Relaxed structures from a DFT study of gaseous BH3(NHMe2); name: (dimethylamine)trihydridoboron

They can include metastable forms and fragments. An ion may have rearranged or come apart. Learned potentials proposed many of the starting structures.

The neutral form of BH3(NHMe2) (1 B, 2 C, 10 H and 1 N atoms, singlet), relaxed in ωB97X-D3(BJ):
14
pbc="F F F"
B 0.322 -1.461 -0.3
H 1.485 -1.311 0.034
H 0.191 -1.721 -1.483
H -0.293 -2.22 0.427
C -0.356 0.428 1.32
N -0.378 0.006 -0.094
C 0.226 1.027 -0.973
H -0.855 1.401 1.452
H 0.693 0.501 1.638
H -0.851 -0.34 1.927
H -1.348 -0.116 -0.372
H 0.148 0.69 -2.014
H 1.289 1.116 -0.713
H -0.272 2.002 -0.849

The cation of BH3(NHMe2) (1 B, 2 C, 10 H and 1 N atoms, charge +1, doublet), relaxed in ωB97X-D3(BJ):
14
pbc="F F F"
B 0.425 -1.306 -0.239
H 1.575 -1.336 0.039
H -0.003 -2.06 -1.177
H -0.281 -2.355 -0.051
C -0.347 0.456 1.354
N -0.353 0.014 -0.084
C 0.229 1.069 -0.983
H -0.91 1.395 1.443
H 0.694 0.608 1.664
H -0.81 -0.323 1.974
H -1.328 -0.115 -0.358
H 0.176 0.726 -2.024
H 1.276 1.228 -0.695
H -0.343 1.999 -0.861

The neutral form of BH2(NHMe2) (1 B, 2 C, 9 H and 1 N atoms, doublet), relaxed in ωB97X-D3(BJ):
13
pbc="F F F"
B -1.082 -1.201 0.32
H -0.302 -2.114 0.195
H -2.136 -1.152 -0.264
C 0.868 0.278 1.078
N -0.313 0.206 0.189
C 0.054 0.515 -1.215
H 1.566 -0.516 0.781
H 1.36 1.26 0.998
H 0.542 0.089 2.108
H -0.98 0.909 0.498
H 0.541 1.502 -1.29
H -0.855 0.493 -1.829
H 0.737 -0.268 -1.568

The cation of BH2(NHMe2) (1 B, 2 C, 9 H and 1 N atoms, charge +1, singlet), relaxed in ωB97X-D3(BJ):
13
pbc="F F F"
B -1.308 -0.793 0.178
H -0.902 -1.905 0.256
H -2.437 -0.446 0.054
C 0.907 0.058 1.098
N -0.245 0.304 0.17
C 0.197 0.381 -1.274
H 1.382 -0.89 0.818
H 1.624 0.885 1.007
H 0.532 -0.001 2.128
H -0.666 1.206 0.402
H 0.924 1.198 -1.373
H -0.675 0.577 -1.913
H 0.666 -0.574 -1.548
